Relaxed surfaces of Ca2Pt7GaP3 (I-4m2)

Miller indices refer to the conventional cell with roughly a = 4.0 Å, c = 27.0 Å. A slab's termination, or an adsorbate's site, needn't be the most stable one. Unless it was free, the lattice is the bulk crystal's, which may come from another functional.

A (116) slab (10 Ca, 5 Ga, 15 P and 35 Pt atoms), relaxed in r2SCAN:
65
Lattice="5.6694 0 0 0 15.9966 0 0 0 25.8996" pbc="T T F"
Pt 5.464 8.661 7.501
P 0.054 2.724 7.585
P 4.369 6.671 7.79
Ca 2.771 9.579 7.939
Ca 2.857 3.795 7.977
Pt 1.395 0.963 8.243
Pt 4.288 1.063 8.279
Pt 0.008 4.861 8.389
Ga 5.661 14.57 8.36
Pt 2.927 14.652 8.378
Pt 4.215 12.351 8.538
P 0.03 10.585 8.631
Pt 1.491 12.428 8.608
Pt 2.833 6.779 9.542
P 2.822 1.311 10.06
P 1.399 5.038 10.269
Ca 0.003 7.684 10.281
Ca 5.665 2.367 10.61
Pt 1.398 10.497 10.61
Pt 4.244 10.51 10.594
Pt 1.407 15.464 10.644
Pt 4.251 15.448 10.659
Ga 2.86 13.001 10.753
P 2.829 8.623 10.921
Pt 5.629 12.948 10.939
Pt 2.807 3.345 11.115
Pt 5.662 5.175 12.165
P 0.002 15.838 12.528
Ca 2.824 6.113 12.743
Pt 4.238 8.925 12.829
P 4.248 3.477 12.95
Pt 1.443 8.951 12.876
Ga 0.057 11.476 12.95
Pt 2.85 11.476 12.95
Pt 1.443 14 13.024
Pt 4.238 14.026 13.071
Ca 2.824 0.841 13.156
P 0.002 7.114 13.372
Pt 5.662 1.78 13.735
Pt 2.807 3.61 14.784
Pt 5.629 10.003 14.96
P 2.829 14.328 14.978
Ga 2.86 9.951 15.146
Pt 4.251 7.503 15.24
Ca 5.665 4.588 15.289
Pt 1.407 7.487 15.256
Pt 4.244 12.442 15.305
Pt 1.398 12.455 15.29
P 1.399 1.916 15.631
Ca 0.003 15.267 15.619
P 2.822 5.643 15.839
Pt 2.833 0.176 16.358
Pt 1.491 10.523 17.292
P 0.03 12.367 17.268
Pt 4.215 10.601 17.362
Pt 0.008 2.094 17.511
Pt 2.927 8.3 17.522
Ga 5.661 8.382 17.539
Pt 4.288 5.892 17.621
Pt 1.395 5.991 17.656
Ca 2.857 3.16 17.923
Ca 2.771 13.372 17.96
P 4.369 0.284 18.11
P 0.054 4.23 18.315
Pt 5.464 14.29 18.399

A (118) slab (10 Ca, 5 Ga, 15 P and 35 Pt atoms), relaxed in r2SCAN with the first 24 atoms held:
65
Lattice="5.6694 0 0 2.8347 17.6675 0 0 0 25.3758" pbc="T T F"
P 1.417 0.647 10.979
Ca 5.669 3.291 11.344
Pt 5.669 16.501 11.31
Pt 1.417 6.113 11.858
Pt 4.252 6.158 11.895
P 2.835 12.934 12.021
P 2.835 4.209 12.112
Ga 2.835 8.571 12.066
Pt 5.669 8.571 12.066
Pt 4.252 10.985 12.238
Pt 7.087 11.029 12.275
Pt 5.669 0.641 12.823
Ca 5.669 13.851 12.789
P 7.087 16.495 13.153
Ca 2.835 1.472 13.518
Pt 2.835 14.682 13.484
Pt 4.252 4.294 14.032
Pt 1.417 4.338 14.069
Pt 2.835 6.752 14.24
Ga 5.669 6.752 14.24
P 5.669 11.114 14.195
P 5.669 2.389 14.286
Pt 4.252 9.209 14.449
Pt 7.087 9.165 14.412
P 2.852 8.154 7.693
P 2.867 16.5 7.733
Pt 4.36 9.956 7.82
Pt 7.094 10.013 7.759
Ga 2.903 12.16 7.773
Pt 5.663 12.299 7.793
Pt 4.231 14.674 8.031
Pt 7.131 14.708 8.085
Ca 5.649 17.481 8.352
Pt 5.519 4.339 8.63
P 4.236 2.471 8.7
Pt 5.681 0.706 9.037
Ca 2.767 5.233 8.991
Pt 1.429 7.938 9.664
Pt 4.213 7.892 9.688
P 5.688 6.13 9.916
P 5.665 14.736 9.873
Ga 5.703 10.324 9.97
Pt 2.827 10.311 10.08
Pt 4.237 12.845 10.149
Pt 7.079 12.779 10.111
Pt 2.826 2.506 10.548
Ca 2.83 15.713 10.634
Ca 2.837 11.922 15.018
Pt 5.714 16.464 15.061
P 4.298 14.612 15.33
Pt 5.701 12.759 15.804
Ca 2.837 17.28 15.808
Pt 1.455 2.398 16.102
Pt 4.221 2.461 16.154
Ga 2.858 4.932 16.379
Pt 5.723 4.854 16.381
P 2.864 8.97 16.428
P 2.869 0.6 16.544
Pt 1.376 7.197 16.494
Pt 4.357 7.158 16.467
Pt 2.866 14.316 17.047
Ca 5.573 9.94 17.189
Pt 2.588 10.775 17.722
P 7.06 12.732 17.762
Ca 5.696 15.251 17.782

A (114) slab (16 Ca, 8 Ga, 24 P and 56 Pt atoms), relaxed in r2SCAN with the first 42 atoms held:
104
Lattice="5.6694 0 0 0 29.3745 0 0 0 25.5347" pbc="T T F"
Pt 1.417 0.221 10.932
Pt 4.252 0.168 10.909
Pt 1.417 14.855 10.909
Pt 4.252 14.908 10.932
Pt 2.835 4.068 11.005
Pt 0 18.755 11.005
Ga 0 12.499 11.46
Pt 2.835 12.499 11.46
Pt 0 27.186 11.46
Ga 2.835 27.186 11.46
Pt 0 6.243 11.915
Pt 2.835 20.93 11.915
Pt 1.417 10.143 12.01
Pt 4.252 10.09 11.988
Pt 1.417 24.777 11.988
Pt 4.252 24.83 12.01
Ca 2.835 7.242 12.333
Ca 0 21.929 12.333
P 0 0.871 12.74
P 2.835 15.558 12.74
P 4.252 4.608 12.767
P 0 8.345 12.795
P 1.417 19.295 12.767
P 2.835 23.032 12.795
Ca 2.835 1.974 13.202
Ca 0 16.662 13.202
Pt 1.417 13.814 13.547
Pt 4.252 13.761 13.524
Pt 1.417 28.448 13.524
Pt 4.252 28.501 13.547
Pt 0 2.973 13.62
Pt 2.835 17.661 13.62
Pt 0 11.405 14.075
Ga 2.835 11.405 14.075
Ga 0 26.092 14.075
Pt 2.835 26.092 14.075
Pt 2.835 5.148 14.53
Pt 0 19.836 14.53
Pt 1.417 8.995 14.603
Pt 4.252 9.049 14.625
Pt 1.417 23.736 14.625
Pt 4.252 23.683 14.603
P 2.826 17.441 7.339
P 4.235 6.771 7.487
P 0.036 3.015 7.58
Ca 2.828 4.136 7.849
Ca 0.133 18.674 7.897
Pt 0.015 5.204 8.24
Pt 3.064 19.513 8.196
Pt 1.394 1.328 8.389
Pt 4.28 1.406 8.411
Pt 1.457 15.945 8.398
Pt 4.233 15.951 8.359
Ga 2.858 13.446 8.893
Ga 0.013 28.247 8.877
Pt 2.884 28.335 8.866
Pt 5.639 13.539 8.951
Pt 2.846 7.417 9.145
Pt 5.446 22.224 9.406
Pt 4.206 26.063 9.434
Ca 0.027 8.495 9.492
Pt 1.356 11.294 9.455
Pt 4.307 11.275 9.456
Pt 1.514 26.108 9.451
Ca 2.75 23.252 9.609
P 1.419 5.765 10.043
P 4.207 20.38 10.003
P 0.023 24.382 10.034
P 2.831 1.962 10.129
P 2.819 9.54 10.072
P 5.669 16.608 10.115
Ca 0.002 3.116 10.575
Ca 2.828 17.739 10.562
Ca 5.662 6.164 14.973
Ca 2.836 20.788 14.96
P 2.834 7.295 15.419
P 5.666 21.941 15.405
P 1.373 3.523 15.532
P 5.653 14.364 15.463
P 4.253 18.139 15.491
P 2.858 28.896 15.5
Ca 5.584 0.652 15.926
Ca 2.861 15.408 16.043
Pt 2.611 1.679 16.129
Pt 1.473 12.628 16.079
Pt 4.191 12.61 16.08
Pt 1.372 27.215 16.1
Pt 4.348 27.17 16.083
Pt 0.011 16.487 16.389
Pt 2.805 10.364 16.583
Ga 0.024 10.457 16.641
Pt 0.05 24.942 16.669
Ga 2.848 25.03 16.658
Pt 4.291 7.958 17.136
Pt 1.445 22.497 17.124
Pt 4.229 22.575 17.146
Pt 1.398 7.953 17.176
Pt 0.229 4.391 17.338
Pt 2.85 18.699 17.295
Ca 2.968 5.229 17.638
Ca 5.662 19.768 17.685
P 1.4 17.132 18.048
P 2.87 20.889 17.955
P 5.661 6.462 18.196

A (103) slab (6 Ca, 3 Ga, 9 P and 21 Pt atoms), relaxed in r2SCAN with the first 13 atoms held:
39
Lattice="4.0089 0 0 -2.0044 14.8234 0 0 0 25.2187" pbc="T T F"
Pt 2.004 0.166 11.174
Pt 2.004 10.592 11.415
P 0 1.405 11.724
Pt 2.004 6.456 11.773
Ga 0 12.384 12.211
Pt 0 3.488 12.649
P 2.004 8.54 12.698
Pt 2.004 14.229 13.03
P 2.004 4.566 13.127
Pt 0 9.726 13.224
Ca 2.004 1.685 14.041
Ca 0 6.633 14.044
Pt 2.004 11.571 14.043
Pt 2.005 1.965 7.829
P 0.001 2.994 7.874
Pt 2.005 12.711 8.102
Pt 2.004 8.233 8.309
Ga 0 14.212 8.444
Pt 0 5.136 8.794
P 2.004 10.413 8.89
Pt 0 0.856 9.337
P 2.004 6.203 9.371
Pt 0 11.402 9.609
Ca 2.004 3.369 10.341
Ca 0 8.361 10.347
Pt 2.004 13.159 10.648
Pt 0 13.358 14.804
Pt 2.004 8.921 14.972
P 2.004 14.559 15.399
Pt 2.004 4.723 15.475
P 2.004 6.915 16.383
Pt 0 1.738 16.541
Pt 2.004 12.542 16.638
Pt 0 8.009 16.743
P 2.005 2.842 16.981
Pt 2.005 9.899 17.409
Ga 0 11.278 17.392
Ca 0 4.891 17.523
Ca 0 14.604 17.573
